Relaxed structures: amorphous SiO2/HfO2 with an oxide layer of 50% Cs and 50% V

Each slab has the added oxide between SiO2 below and HfO2 above. Learned potentials melted, quenched and relaxed it. DFT then relaxed only its middle, for up to 12 steps.

A slab (Cs4Hf24O108Si24V4), relaxed in r2SCAN:
164
Lattice="10.5 0 0 0 10.5 0 0 0 30" pbc="T T F"
O 3.676 7.601 5.11
O 3.082 10.198 5.243
O 5.307 5.463 5.325
O 2.122 2.226 5.406
O 2.661 4.949 5.4
O 0.123 4.007 5.601
O 5.762 9.239 5.616
Si 3.829 6.07 5.707
O 0.396 0.261 5.834
O 7.292 7.121 5.85
Si 4.127 9.036 5.789
O 7.866 4.524 5.858
O 8.358 9.813 5.913
Si 1.979 0.696 5.982
O 8.884 2.026 5.959
Si 1.704 3.715 5.963
Si 6.698 5.622 6.206
Si 9.169 3.607 6.284
Si 7.172 8.71 6.282
Si 9.377 0.523 6.412
O 3.804 6.419 7.289
O 4.008 9.13 7.405
O 2.336 0.606 7.577
O 1.901 3.538 7.565
O 6.119 5.39 7.757
O 9.402 3.874 7.869
O 7.287 8.563 7.916
O 9.405 0.626 8.039
O 8.967 6.445 8.152
Si 3.455 10.267 8.401
Si 4.685 5.792 8.481
Si 9.754 5.168 8.774
O 0.86 5.498 8.826
Si 8.414 7.812 8.827
O 4.608 0.813 8.923
Si 2.038 4.365 8.948
O 9.7 8.779 9.048
O 3.63 4.71 9.105
Si 9.615 10.353 9.432
O 2.805 9.457 9.633
O 5.034 6.746 9.734
O 0.446 0.344 10.21
O 1.637 3.603 10.314
O 9.261 4.937 10.288
O 7.763 7.554 10.259
O 8.413 0.064 10.521
Si 4.766 1.11 10.51
O 6.114 1.933 10.778
O 3.484 1.96 10.927
Si 3.225 9.306 11.18
Si 4.763 6.799 11.332
O 4.596 10.196 11.348
Si 2.307 2.836 11.563
O 3.471 7.758 11.588
Si 0.784 0.387 11.801
Si 7.541 7.539 11.844
Si 8.937 4.808 11.867
O 7.911 3.553 11.979
O 4.683 5.33 11.956
O 5.955 7.538 12.12
O 2.004 9.85 12.103
O 1.209 1.871 12.231
Si 6.785 2.43 12.182
Si 8.423 10.418 12.158
O 8.204 6.179 12.398
O 8.044 8.895 12.568
O 9.966 0.05 12.666
O 7.466 1.069 12.773
O 2.932 3.697 12.759
O 10.243 4.605 12.778
O 5.572 3.069 13.056
Si 4.421 4.225 13.125
O 0.913 6.926 14.031
V 0.295 5.448 14.327
O 4.377 4.856 14.595
Cs 3.583 8.484 14.693
O 1.515 4.498 15.278
O 9.489 5.64 15.285
O 8.257 0.533 15.54
O 5.486 0.456 15.96
V 3.131 4.814 15.976
Cs 9.774 8.54 16.032
O 2.803 0.82 16.159
Cs 0.176 2.022 16.313
Cs 6.686 5.695 16.633
O 3.241 6.287 16.596
V 7.114 0.511 16.716
V 4.083 0.4 17.085
O 3.551 3.712 17.148
O 3.887 9.232 17.462
O 7.303 9.485 17.491
O 7.182 2.011 17.62
O 4.465 1.428 18.441
O 5.631 7.146 19.025
O 9.091 7.286 19.109
O 1.876 2.039 19.158
O 9.244 2.014 19.234
O 5.609 4.166 19.168
O 1.95 4.519 19.25
O 9.08 4.501 19.154
O 1.994 7.294 19.186
Hf 3.625 3.245 19.317
Hf 7.48 3.186 19.349
O 1.947 9.764 19.277
O 9.198 9.76 19.267
Hf 3.77 8.469 19.438
Hf 7.314 8.518 19.49
O 5.55 9.64 19.462
Hf 0.306 3.216 19.748
Hf 0.312 8.448 19.692
O 7.116 1.703 20.62
Hf 5.576 5.786 20.614
Hf 2.036 0.648 20.723
Hf 9.065 0.6 20.727
Hf 2.088 5.91 20.719
Hf 9.014 5.897 20.698
Hf 5.425 0.573 20.785
O 3.824 1.821 20.855
O 3.869 6.986 20.878
O 7.286 6.994 20.92
O 3.794 4.484 21.07
O 7.35 4.452 21.117
O 0.279 7.01 21.067
O 0.316 1.776 21.16
O 0.261 4.531 21.237
O 3.712 9.736 21.168
O 7.396 9.73 21.182
O 0.295 9.759 21.241
O 2.047 0.383 22.849
O 5.547 0.386 22.843
O 9.038 0.385 22.845
O 2.049 5.635 22.853
O 5.551 5.638 22.855
O 9.04 5.636 22.857
O 2.051 3.106 23.042
O 5.548 3.109 23.047
O 9.046 3.11 23.045
O 2.05 8.356 23.045
O 5.553 8.355 23.048
O 9.049 8.356 23.045
Hf 0.3 4.223 23.334
Hf 3.8 4.222 23.336
Hf 7.297 4.226 23.339
Hf 0.299 9.471 23.33
Hf 3.802 9.47 23.329
Hf 7.299 9.472 23.329
Hf 2.049 1.633 24.432
Hf 5.548 1.632 24.432
Hf 9.046 1.635 24.431
Hf 2.05 6.886 24.437
Hf 5.551 6.885 24.441
Hf 9.049 6.886 24.441
O 0.292 0.338 24.802
O 3.801 0.336 24.802
O 7.294 0.339 24.803
O 0.3 5.589 24.808
O 3.8 5.588 24.811
O 7.297 5.589 24.819
O 0.3 2.779 24.854
O 3.797 2.778 24.861
O 7.297 2.781 24.861
O 0.3 8.031 24.859
O 3.8 8.03 24.859
O 7.302 8.034 24.863

A slab (Cs4Hf24O108Si24V4), relaxed in r2SCAN:
164
Lattice="10.5 0 0 0 10.5 0 0 0 30" pbc="T T F"
O 2.317 4.683 5.019
O 4.77 3.497 5.212
O 10.159 4.002 5.181
O 4.715 6.122 5.289
O 7.372 3.883 5.571
Si 3.841 4.795 5.611
O 1.594 2.268 5.792
Si 1.159 3.825 5.807
O 6.919 7.622 5.823
O 6.469 1.469 6.044
Si 6.066 3.047 6.095
Si 8.874 3.632 6.133
O 2.811 0.039 6.165
O 8.157 9.908 6.165
Si 5.41 7.195 6.299
O 8.982 2.022 6.426
O 4.389 8.449 6.367
O 9.612 7.793 6.579
Si 7.846 0.887 6.722
Si 8.081 8.376 6.707
Si 2.26 1.358 6.941
Si 3.17 9.232 7.058
O 3.602 4.779 7.21
O 1.856 8.238 7.225
O 1.033 4.197 7.394
O 8.996 4.578 7.455
O 5.712 3.369 7.667
Si 0.318 7.854 7.7
O 3.384 2.216 7.753
O 5.585 6.609 7.814
O 1.217 0.791 8.044
Si 4.162 3.597 8.152
O 7.768 0.681 8.307
Si 10.361 4.846 8.308
O 7.567 8.204 8.266
O 3.718 9.927 8.434
O 0.245 6.421 8.474
O 10.392 9.069 8.676
Si 6.337 7.469 8.994
Si 0.471 0.006 9.242
O 5.693 0.851 9.714
O 4.072 3.859 9.739
O 10.194 3.993 9.664
O 5.46 8.628 9.742
Si 4.686 10.067 9.724
Si 7.313 1.033 9.8
O 10.107 1.208 9.89
O 6.919 6.477 10.126
O 7.943 2.47 10.181
Si 9.565 2.664 10.513
O 1.26 9.801 10.486
O 7.809 10.409 10.875
O 3.817 10.378 11.054
Si 4.367 3.788 11.332
O 5.914 3.828 11.743
Si 7.065 6.785 11.715
O 8.116 8.011 11.911
O 3.754 2.429 11.998
O 9.918 2.937 12.002
O 3.669 5.137 11.988
Cs 0.45 5.631 12.11
Si 8.348 9.599 12.141
Si 1.01 9.991 12.066
Si 3.32 0.889 12.229
O 5.554 7.126 12.222
O 1.687 0.941 12.369
O 9.928 9.868 12.438
O 7.659 5.53 12.547
Si 4.493 6.16 13.006
O 1.847 8.937 12.97
Si 6.663 4.33 13.147
O 7.534 10.033 13.49
O 3.795 0.176 13.613
O 3.44 7.089 13.786
O 5.411 5.176 13.914
O 7.218 3.256 14.109
V 3.334 8.923 14.104
Cs 9.589 1.913 14.601
O 5.203 8.805 14.643
V 6.831 9.166 14.885
O 7.688 7.829 15.103
Cs 4.521 2.715 15.462
O 2.643 9.053 15.518
Cs 0.174 7.308 16.23
O 6.995 10.183 16.384
O 1.751 3.522 16.568
V 0.685 3.472 17.79
O 10.245 4.931 17.849
O 4.88 9.011 17.826
V 5.961 10.267 17.812
O 5.252 1.305 17.941
O 10.355 1.967 17.864
O 6.599 10.038 19.418
O 1.227 3.519 19.506
O 3.811 3.525 19.654
O 3.752 6.823 19.663
O 6.235 6.866 19.738
O 0.992 7.018 19.695
O 9.013 7.055 19.658
O 9.099 10.361 19.684
O 6.312 3.508 19.778
O 1.104 10.356 19.772
O 9.207 3.416 19.873
Hf 10.131 5.313 19.94
O 4.049 10.462 19.928
Hf 10.2 1.566 19.961
Hf 4.922 1.859 19.993
Hf 4.891 8.529 19.984
Hf 4.983 5.191 20.155
Hf 10.245 8.694 20.175
Hf 7.702 3.421 21.229
Hf 2.371 3.473 21.227
Hf 2.341 6.896 21.2
Hf 7.603 6.965 21.213
Hf 7.653 10.389 21.233
Hf 2.467 10.453 21.235
O 8.701 5.254 21.423
O 3.456 8.607 21.436
O 8.737 1.598 21.463
O 3.488 1.789 21.477
O 6.219 1.556 21.561
O 0.968 1.765 21.602
O 0.941 5.156 21.595
O 3.511 5.175 21.57
O 6.191 8.714 21.631
O 8.768 8.689 21.586
O 6.216 5.203 21.736
O 0.978 8.654 21.737
O 2.104 3.43 23.345
O 7.355 3.427 23.349
O 2.1 6.938 23.343
O 7.352 6.926 23.348
O 2.106 10.429 23.341
O 7.358 10.422 23.349
O 4.832 3.429 23.543
O 10.079 3.43 23.537
O 4.827 6.929 23.54
O 10.076 6.931 23.537
O 4.832 10.428 23.542
O 10.081 10.429 23.536
Hf 0.697 1.68 23.826
Hf 5.947 1.678 23.835
Hf 0.693 5.182 23.828
Hf 5.944 5.18 23.833
Hf 0.696 8.68 23.825
Hf 5.945 8.678 23.833
Hf 3.36 3.428 24.929
Hf 8.612 3.427 24.93
Hf 3.357 6.93 24.928
Hf 8.61 6.928 24.929
Hf 3.359 10.427 24.927
Hf 8.614 10.426 24.929
O 2.068 1.681 25.298
O 7.321 1.68 25.304
O 9.761 1.677 25.35
O 2.064 5.184 25.299
O 7.318 5.18 25.303
O 2.067 8.685 25.299
O 7.318 8.678 25.305
O 4.508 1.678 25.355
O 4.505 5.179 25.355
O 9.758 5.179 25.352
O 4.508 8.676 25.355
O 9.76 8.679 25.352

A slab (Cs4Hf24O108Si24V4), relaxed in r2SCAN:
164
Lattice="10.5 0 0 0 10.5 0 0 0 30" pbc="T T F"
O 1.498 8.148 5.063
O 4.139 8.991 5.192
O 9.318 9.075 5.164
O 6.758 9.815 5.432
O 3.448 6.298 5.482
Si 2.994 7.885 5.665
Si 0.307 8.926 5.854
O 0.81 10.486 5.957
Si 5.265 9.789 6.118
Si 8.231 9.89 6.09
O 5.073 0.924 6.293
O 8.931 0.849 6.482
O 4.364 3.748 6.523
O 0.397 2.699 6.735
Si 3.603 5.219 6.743
Si 0.012 1.104 6.845
Si 4.455 2.186 7.13
O 2.082 4.79 7.174
O 2.952 1.601 7.328
O 2.825 8.132 7.273
O 10.45 8.149 7.272
O 5.263 8.869 7.496
O 8.076 9.159 7.524
Si 1.056 3.74 7.843
O 4.382 6.175 7.851
O 8.307 6.559 7.943
Si 4.171 7.804 8.132
Si 9.045 8.014 8.101
O 0.596 0.721 8.343
O 5.297 2.321 8.529
O 6.665 4.502 8.644
O 10.365 4.466 8.65
Si 2.056 1.378 8.661
O 1.79 2.921 9.072
Si 7.582 5.758 9.13
Si 5.735 3.538 9.538
O 2.948 0.511 9.642
O 4.031 8.123 9.685
O 9.328 8.144 9.663
O 6.573 6.786 9.895
O 8.662 5.32 10.248
O 4.44 4.147 10.331
Si 10.048 4.452 10.29
Cs 6.874 0.213 10.544
O 6.714 3.138 10.779
O 0.755 5.225 11.039
O 9.745 3.123 11.162
Si 3.036 0.626 11.259
Si 9.375 8.327 11.275
Si 3.913 8.366 11.291
O 9.592 9.939 11.398
Si 6.621 6.99 11.508
O 4.078 9.954 11.634
O 3.679 2.025 11.663
O 1.534 0.565 11.759
Si 3.992 3.59 11.84
O 2.461 7.949 11.756
O 7.862 7.982 11.841
O 5.212 7.647 11.961
O 0.01 7.578 12.062
Si 6.75 3.943 12.235
O 6.793 5.566 12.23
O 2.786 4.419 12.444
Si 0.166 0.064 12.467
Si 1.274 5.027 12.574
O 5.276 3.639 12.84
Si 9.591 2.935 12.922
O 9.894 1.344 13.003
O 8.012 3.381 12.995
Si 1.397 7.951 13.076
O 0.314 3.955 13.311
O 1.407 6.327 13.516
O 0.605 9.417 13.488
O 2.555 8.216 14.356
O 4.895 9.595 14.607
O 9.309 2.535 14.817
Cs 5.914 6.594 15.329
V 3.501 9.281 15.375
O 2.72 0.398 15.804
O 9.705 4.956 15.878
Cs 7.39 0.422 16.15
O 6.484 3.512 16.105
O 1.118 2.836 16.224
V 9.888 3.294 16.178
Cs 2.444 5.641 16.255
V 2.492 1.852 16.739
O 3.813 2.827 16.71
O 3.921 8.495 16.792
O 0.35 7.505 17.044
O 7.805 7.84 16.998
Hf 9.232 6.447 17.252
O 9.084 2.751 17.594
V 6.526 3.834 17.692
O 7.538 5.161 17.906
O 5.098 4.736 18.311
O 2.424 1.65 18.415
O 9.609 9.839 18.528
O 6.017 2.371 18.698
O 9.863 5.04 18.712
O 2.433 7.111 18.74
O 5.673 7.276 18.681
O 2.294 9.658 18.734
Hf 0.685 8.331 18.85
O 5.905 9.931 18.771
O 2.358 4.307 18.884
Hf 7.346 8.363 18.938
Hf 3.93 3.15 19.035
O 9.229 7.495 19.06
Hf 3.98 8.375 19.06
Hf 9.546 3.205 19.685
O 0.355 1.663 20.078
O 8.078 1.666 20.057
Hf 6.129 0.797 20.179
Hf 5.694 5.813 20.193
Hf 9.45 0.172 20.265
Hf 2.335 0.435 20.267
O 4.14 1.555 20.319
Hf 2.255 5.71 20.261
Hf 9.318 6.024 20.447
O 7.383 6.899 20.496
O 0.663 6.958 20.482
O 4.068 6.862 20.561
O 4.245 4.284 20.729
O 8.023 4.285 20.655
O 3.942 9.557 20.724
O 7.623 9.661 20.686
O 0.426 4.343 20.82
O 0.691 9.611 20.759
O 2.375 0.262 22.396
O 5.894 0.264 22.401
O 9.39 0.27 22.402
O 2.391 5.515 22.4
O 5.873 5.518 22.401
O 9.391 5.519 22.397
O 2.384 2.986 22.583
O 5.879 2.991 22.589
O 9.385 2.996 22.599
O 2.388 8.238 22.591
O 5.891 8.242 22.599
O 9.39 8.242 22.589
Hf 0.638 4.109 22.88
Hf 4.13 4.111 22.884
Hf 7.632 4.107 22.882
Hf 0.638 9.359 22.882
Hf 4.138 9.353 22.881
Hf 7.641 9.361 22.888
Hf 2.382 1.522 23.977
Hf 5.882 1.525 23.98
Hf 9.386 1.523 23.985
Hf 2.387 6.771 23.984
Hf 5.886 6.771 23.986
Hf 9.39 6.775 23.98
O 4.132 0.231 24.344
O 7.635 5.481 24.348
O 0.634 0.231 24.357
O 7.64 0.233 24.359
O 0.639 2.673 24.408
O 4.129 2.671 24.408
O 7.628 2.672 24.407
O 0.639 5.482 24.351
O 4.132 5.479 24.362
O 0.637 7.923 24.41
O 4.136 7.921 24.411
O 7.642 7.921 24.411

A slab (Cs4Hf24O108Si24V4), relaxed in r2SCAN:
164
Lattice="10.5 0 0 0 10.5 0 0 0 30" pbc="T T F"
O 9.98 6.447 5.04
O 8.835 9.25 5.06
O 1.002 4.284 5.386
O 8.344 1.584 5.467
Si 9.176 7.733 5.678
O 4.013 0.08 5.841
O 3.7 4.014 5.803
O 8.813 4.104 5.781
O 5.351 8.254 5.834
O 2.123 1.965 5.907
Si 10.143 5.045 5.88
O 7.734 7.048 5.87
Si 8.335 0.041 5.989
O 6.27 3.27 6.052
Si 2.203 3.553 6.211
Si 7.845 2.907 6.302
O 1.362 9.98 6.265
O 6.756 10.362 6.329
O 5.545 5.747 6.421
Si 2.582 0.539 6.494
Si 5.262 9.753 6.457
Si 5.084 4.227 6.62
Si 6.294 7.138 6.551
O 10.095 8.07 6.975
O 9.394 0.018 7.244
Si 0.196 9.522 7.33
O 10.331 5.324 7.482
O 1.98 3.914 7.8
O 7.871 2.614 7.917
O 4.989 9.603 8.044
O 2.798 0.661 8.093
O 6.611 7.559 8.099
O 4.756 4.007 8.189
Si 0.583 4.335 8.529
O 10.26 2.956 8.702
O 0.914 9.46 8.779
Si 5.923 8.674 9.018
Si 8.786 2.559 9.248
Si 2.084 10.454 9.373
Si 4.492 4.237 9.724
O 7.076 9.506 9.761
O 8.562 1.091 9.865
O 0.713 4.923 10.037
O 5.034 7.9 10.108
O 4.055 2.782 10.247
O 3.425 5.367 10.233
O 3.146 9.613 10.23
O 1.434 0.961 10.421
O 8.403 3.551 10.485
O 5.855 4.671 10.494
Si 7.378 0.311 10.646
O 6.004 1.155 10.853
Si 4.068 8.684 11.146
Si 4.746 1.981 11.474
Si 0.873 4.441 11.601
Si 3.279 5.978 11.743
O 1.577 3.041 11.804
O 3.102 7.575 11.817
Si 1.85 1.434 11.955
Si 8.509 3.769 12.1
Si 5.814 4.574 12.117
O 8.003 10.417 12.086
O 3.502 1.238 12.158
O 4.97 9.392 12.242
O 9.935 4.5 12.357
O 1.857 5.5 12.361
O 5.352 3.073 12.527
Cs 0.102 8.739 12.521
O 7.336 4.805 12.606
O 4.614 5.577 12.62
O 8.337 2.391 12.924
O 1.104 0.714 13.098
Si 7.945 0.887 13.421
O 6.438 0.713 13.989
V 5.466 9.664 13.963
O 9.061 0.273 14.414
O 6.316 8.359 14.462
O 4.128 9.735 14.882
Cs 3.09 1.9 15.604
V 9.889 0.538 15.978
Cs 3.738 7.069 16.029
O 0.714 10.126 16.029
O 10.443 2.276 16.149
O 7.475 2.229 16.242
Cs 8.35 7.507 16.296
V 10.437 3.776 17.049
O 1.383 4.651 16.988
O 9.071 4.744 17.006
O 8.853 10.355 17.107
O 5.352 3.67 17.224
O 5.372 0.832 17.34
V 6.407 2.249 17.431
O 10.427 3.435 18.747
O 3.478 8.872 18.796
O 6.937 8.972 18.849
O 7.187 1.064 18.923
O 7.092 3.531 18.878
O 3.505 6.077 18.857
O 6.979 6.081 18.892
O 0.002 8.809 18.896
O 0.052 0.806 19.006
O 3.295 0.848 19.006
O 3.398 3.602 18.963
Hf 5.199 4.669 19.092
O 10.459 5.986 19.065
Hf 5.159 10.149 19.098
Hf 1.807 4.845 19.232
Hf 8.757 10.049 19.202
Hf 8.668 4.875 19.261
Hf 1.714 10 19.335
Hf 3.541 7.444 20.414
Hf 6.915 7.491 20.411
Hf 10.477 2.134 20.502
Hf 3.432 2.206 20.451
Hf 7.053 2.236 20.531
Hf 10.466 7.453 20.459
O 1.627 3.342 20.649
O 5.256 3.312 20.594
O 5.204 8.606 20.637
O 8.704 8.561 20.639
O 8.805 3.379 20.693
O 1.763 8.561 20.728
O 5.253 0.804 20.81
O 8.737 0.789 20.922
O 5.221 6.048 20.857
O 1.802 6.051 20.884
O 8.668 6.068 20.913
O 1.697 0.784 20.966
O 3.472 1.936 22.58
O 6.977 1.941 22.582
O 10.473 1.937 22.576
O 3.487 7.19 22.587
O 6.983 7.191 22.592
O 10.478 7.187 22.589
O 3.478 4.667 22.775
O 6.978 4.667 22.782
O 10.478 4.666 22.775
O 3.478 9.914 22.777
O 6.979 9.917 22.783
O 10.479 9.913 22.771
Hf 1.727 0.531 23.061
Hf 5.227 0.532 23.068
Hf 8.73 0.532 23.065
Hf 1.729 5.782 23.07
Hf 5.23 5.783 23.074
Hf 8.73 5.786 23.075
Hf 3.475 3.196 24.161
Hf 6.977 3.197 24.166
Hf 10.476 3.196 24.159
Hf 3.48 8.448 24.169
Hf 6.98 8.45 24.173
Hf 10.48 8.45 24.167
O 1.725 1.907 24.53
O 5.225 1.907 24.535
O 8.727 1.908 24.534
O 1.732 7.158 24.538
O 5.23 7.16 24.543
O 8.73 7.159 24.547
O 1.727 4.346 24.59
O 5.224 4.346 24.597
O 8.729 4.347 24.595
O 1.726 9.6 24.592
O 5.226 9.599 24.597
O 8.733 9.601 24.594

A slab (Cs4Hf24O108Si24V4), relaxed in r2SCAN:
164
Lattice="10.5 0 0 0 10.5 0 0 0 30" pbc="T T F"
O 6.786 10.088 5.173
O 1.712 0.873 5.301
O 9.535 0.22 5.378
O 4.285 0.281 5.366
O 4.627 8.132 5.432
O 7.779 2.079 5.732
O 3.583 2.873 5.725
O 4.343 5.45 5.68
O 2.183 6.984 5.748
Si 5.308 9.598 5.784
Si 8.001 0.454 5.911
Si 3.167 1.306 5.934
Si 0.483 0.132 6.113
Si 3.774 6.914 6.144
O 9.868 6.897 6.057
O 8.024 4.979 6.324
O 0.832 9.074 6.386
Si 4.42 4.039 6.508
Si 0.841 7.464 6.535
Si 7.532 3.424 6.656
O 5.934 3.531 6.714
Si 8.569 6.41 6.947
O 7.524 7.674 7.189
O 5.565 9.463 7.381
O 7.997 10.326 7.44
O 3.092 1.121 7.539
O 0.487 0.898 7.56
O 3.866 6.94 7.788
Si 7.041 9.083 7.942
O 8.294 2.97 8.008
O 3.903 4.361 8.022
O 1.005 6.893 8.059
Si 1.804 0.98 8.504
O 9.058 6.115 8.457
Si 3.947 5.738 8.895
Si 0.037 6.158 9.153
O 1.598 2.436 9.27
O 2.13 10.118 9.301
Si 7.999 2.172 9.447
O 7.075 8.781 9.518
O 6.533 1.358 9.563
O 0.453 4.693 9.677
O 5.275 5.746 9.834
O 2.743 6.053 9.93
O 9.149 1.154 10.078
O 4.501 8.806 10.062
O 0.026 7.408 10.241
Si 3.263 9.806 10.405
O 7.73 3.397 10.491
Si 0.967 3.274 10.613
Si 5.995 8.767 10.711
O 4.056 0.714 10.774
Si 5.668 1.024 10.921
O 0.99 1.522 11.343
Si 0.893 8.204 11.343
Si 10.126 0.664 11.374
Si 5.361 6.016 11.428
O 2.146 4.088 11.535
Si 2.456 5.686 11.489
O 2.36 8.972 11.463
O 10.394 9.533 11.601
O 6.236 10.126 11.574
O 10.164 3.533 11.679
O 6.093 7.457 11.664
Si 6.983 3.461 11.91
O 5.874 2.253 11.964
O 6.274 4.89 12.114
O 3.927 5.948 12.196
O 1.418 6.791 12.165
O 9.359 1.204 12.735
Si 9.561 2.834 12.991
O 8.011 3.364 13.155
Cs 2.656 1.44 13.967
O 10.403 3.135 14.335
Cs 7.056 6.023 14.75
Cs 7.91 0.24 15.45
Cs 2.417 6.379 15.428
O 3.679 9.615 15.63
O 3.908 3.444 15.669
V 10.061 3.318 16.141
O 9.21 7.387 16.051
O 8.497 3.68 16.161
O 10.338 1.693 16.75
O 0.524 4.578 16.827
O 5.831 1.717 16.944
V 5.002 3.248 16.856
O 5.954 4.658 16.983
O 2.342 0.955 17.118
O 6.948 8.286 17.108
O 1.691 8.634 17.146
V 2.943 9.854 17.057
V 8.54 7.717 17.482
O 9.329 9.137 18.206
O 4.2 9.7 18.41
Hf 0.792 1.55 18.563
O 4.583 3.254 18.612
O 9.893 6.63 18.605
O 1.97 3.195 18.78
O 9.954 3.211 18.762
O 1.968 6.532 18.839
O 4.796 6.628 18.766
O 7.395 6.583 18.765
O 6.929 10.19 18.927
Hf 6.031 1.465 19.042
O 7.167 3.146 18.981
Hf 0.673 4.857 18.994
Hf 0.763 8.239 18.997
Hf 5.871 8.35 19.041
Hf 5.999 4.951 19.113
O 1.474 10.164 19.169
O 9.706 1.103 19.953
O 4.466 1.283 20.256
Hf 8.672 3.041 20.297
Hf 3.265 3.121 20.329
Hf 3.386 6.605 20.317
Hf 8.533 10.014 20.268
Hf 3.166 10.116 20.327
Hf 8.681 6.586 20.389
O 4.528 4.832 20.541
O 9.796 4.894 20.547
O 4.476 8.438 20.556
O 9.782 8.38 20.564
O 1.985 8.275 20.737
O 7.184 8.293 20.701
O 7.289 1.367 20.791
O 2.011 1.466 20.791
O 1.982 4.831 20.756
O 7.255 4.943 20.772
O 3.135 3.113 22.433
O 8.386 3.109 22.429
O 3.136 6.611 22.432
O 8.385 6.607 22.43
O 3.135 10.11 22.432
O 8.384 10.107 22.43
O 0.607 3.109 22.628
O 5.857 3.108 22.627
O 0.607 6.61 22.627
O 5.856 6.608 22.625
O 0.607 10.11 22.628
O 5.856 10.108 22.625
Hf 1.719 1.36 22.916
Hf 6.969 1.358 22.912
Hf 1.72 4.862 22.916
Hf 6.97 4.858 22.912
Hf 1.721 8.361 22.915
Hf 6.969 8.359 22.913
Hf 4.384 3.108 24.017
Hf 9.632 3.108 24.016
Hf 4.383 6.608 24.016
Hf 9.632 6.608 24.015
Hf 4.383 10.108 24.017
Hf 9.633 10.107 24.017
O 0.278 1.358 24.44
O 3.086 1.362 24.39
O 5.528 1.358 24.439
O 8.335 1.361 24.387
O 0.277 4.859 24.438
O 3.086 4.865 24.392
O 5.528 4.857 24.438
O 8.336 4.86 24.388
O 0.278 8.359 24.44
O 3.086 8.361 24.391
O 5.529 8.358 24.436
O 8.335 8.359 24.388

A slab (Cs4Hf24O108Si24V4), relaxed in r2SCAN:
164
Lattice="10.5 0 0 0 10.5 0 0 0 30" pbc="T T F"
O 10.209 9.089 5.306
O 7.659 10.104 5.297
O 9.969 1.146 5.394
O 5.818 1.536 5.411
O 5.078 9.391 5.371
O 4.571 6.675 5.487
O 2.568 8.235 5.507
O 1.618 2.688 5.657
Si 9.177 10.267 5.827
Si 6.171 0 5.872
O 4.926 4.071 5.858
O 2.42 5.132 5.898
O 7.561 3.459 6.046
Si 4.148 8.184 5.961
Si 1.2 8.951 6.021
O 1.77 10.483 6.032
Si 0.911 1.338 6.163
Si 6.017 2.934 6.251
Si 4.015 5.354 6.276
Si 1.333 4.062 6.492
O 10.188 4.301 6.498
Si 8.727 3.839 7.135
O 0.701 8.116 7.325
O 6.209 0.022 7.502
O 9.097 10.41 7.467
O 4.386 8.223 7.583
O 0.667 1.459 7.762
O 5.759 2.565 7.821
O 4.184 5.686 7.884
O 1.819 3.884 8.013
O 8.077 5.046 7.997
O 8.884 2.545 8.109
Si 9.695 1.157 8.353
Si 5.887 1.155 8.612
Si 4.749 7.035 8.644
O 6.361 6.863 8.854
Si 0.97 7.788 8.859
O 4.363 0.757 8.993
O 1.614 6.297 9.085
O 2.133 8.908 9.237
Si 7.11 5.465 9.27
Si 1.383 4.689 9.374
O 10.286 4.638 9.597
O 9.753 0.668 9.847
O 6.864 1.242 9.901
O 6.054 4.379 9.894
O 10.363 8.032 10.029
O 4.165 7.531 10.1
Si 3.716 1.072 10.425
O 2.159 1.425 10.543
O 8.132 5.778 10.516
Si 3.1 8.703 10.522
O 8.554 3.182 10.681
O 1.955 4.016 10.733
Si 9.239 4.625 10.809
O 4.438 2.446 10.89
O 3.837 10.041 11.112
Si 7.522 2.045 11.164
Si 5.348 3.77 11.304
Si 9.925 0.829 11.425
Si 0.407 8.418 11.524
Si 1.802 2.622 11.654
O 2.027 8.204 11.675
O 0.209 2.148 11.892
O 0.072 9.945 11.94
O 8.408 0.979 12.027
O 6.506 2.838 12.111
O 4.82 4.875 12.252
O 9.882 4.907 12.275
O 10.157 7.514 12.612
Cs 5.905 7.42 12.91
O 2.47 2.524 13.059
Si 10.123 6.093 13.358
O 1.004 5.86 14.184
O 8.836 6.123 14.366
Cs 1.554 10.199 14.399
Cs 9.441 2.609 14.761
Cs 4.623 3.197 14.773
O 9.034 9.554 14.908
O 3.886 8.712 15.005
O 6.285 9.522 15.62
V 1.37 5.812 15.961
O 10.22 5.224 16.239
V 8.617 5.958 16.165
V 4.603 9.517 16.198
V 8.059 9.61 16.171
O 2.417 4.57 16.325
O 1.951 7.348 16.335
O 7.609 4.671 16.393
O 7.897 7.569 16.45
O 3.634 0.455 16.498
O 7.931 0.786 16.486
O 4.244 8.741 17.752
O 9.093 9.447 17.886
O 8.988 6.026 18.147
O 1.256 2.485 18.163
O 3.768 2.617 18.17
O 9.002 2.589 18.242
O 1.206 5.936 18.232
O 1.542 9.55 18.217
Hf 2.565 0.914 18.306
O 6.506 2.536 18.276
O 3.728 5.956 18.251
O 6.66 9.542 18.323
O 6.529 6.037 18.427
Hf 2.543 7.635 18.433
Hf 2.592 4.247 18.535
Hf 7.804 0.885 18.556
Hf 7.742 4.245 18.587
Hf 7.783 7.744 18.603
O 4.027 0.58 19.633
Hf 0.025 9.525 19.644
Hf 5.124 2.491 19.733
Hf 10.421 2.518 19.717
Hf 5.202 9.416 19.746
Hf 5.075 6.006 19.785
Hf 10.381 6.005 19.756
O 9.317 0.686 19.892
O 9.293 7.819 19.93
O 9.238 4.314 20.011
O 3.953 7.801 20.004
O 1.321 0.786 20.136
O 3.993 4.235 20.052
O 1.286 7.738 20.127
O 6.507 0.786 20.212
O 1.277 4.232 20.169
O 6.503 4.203 20.218
O 6.519 7.787 20.238
O 0.131 2.502 21.857
O 5.382 2.504 21.861
O 0.136 6.005 21.859
O 5.385 6.003 21.86
O 0.134 9.507 21.86
O 5.385 9.506 21.861
O 2.659 2.504 22.059
O 7.91 2.503 22.056
O 2.663 6.002 22.057
O 7.912 6.003 22.054
O 2.662 9.504 22.057
O 7.911 9.504 22.063
Hf 1.549 0.753 22.342
Hf 6.799 0.753 22.346
Hf 1.549 4.253 22.343
Hf 6.798 4.253 22.343
Hf 1.551 7.753 22.343
Hf 6.8 7.753 22.345
Hf 4.134 2.503 23.448
Hf 9.386 2.502 23.444
Hf 4.137 6.002 23.447
Hf 9.385 6.002 23.445
Hf 4.136 9.503 23.446
Hf 9.389 9.502 23.448
O 0.184 0.754 23.816
O 5.432 0.755 23.819
O 0.181 4.253 23.814
O 5.432 4.252 23.817
O 0.183 7.755 23.815
O 5.433 7.752 23.817
O 2.991 0.754 23.87
O 8.243 0.755 23.872
O 2.99 4.254 23.872
O 8.241 4.253 23.867
O 2.992 7.754 23.869
O 8.242 7.75 23.871
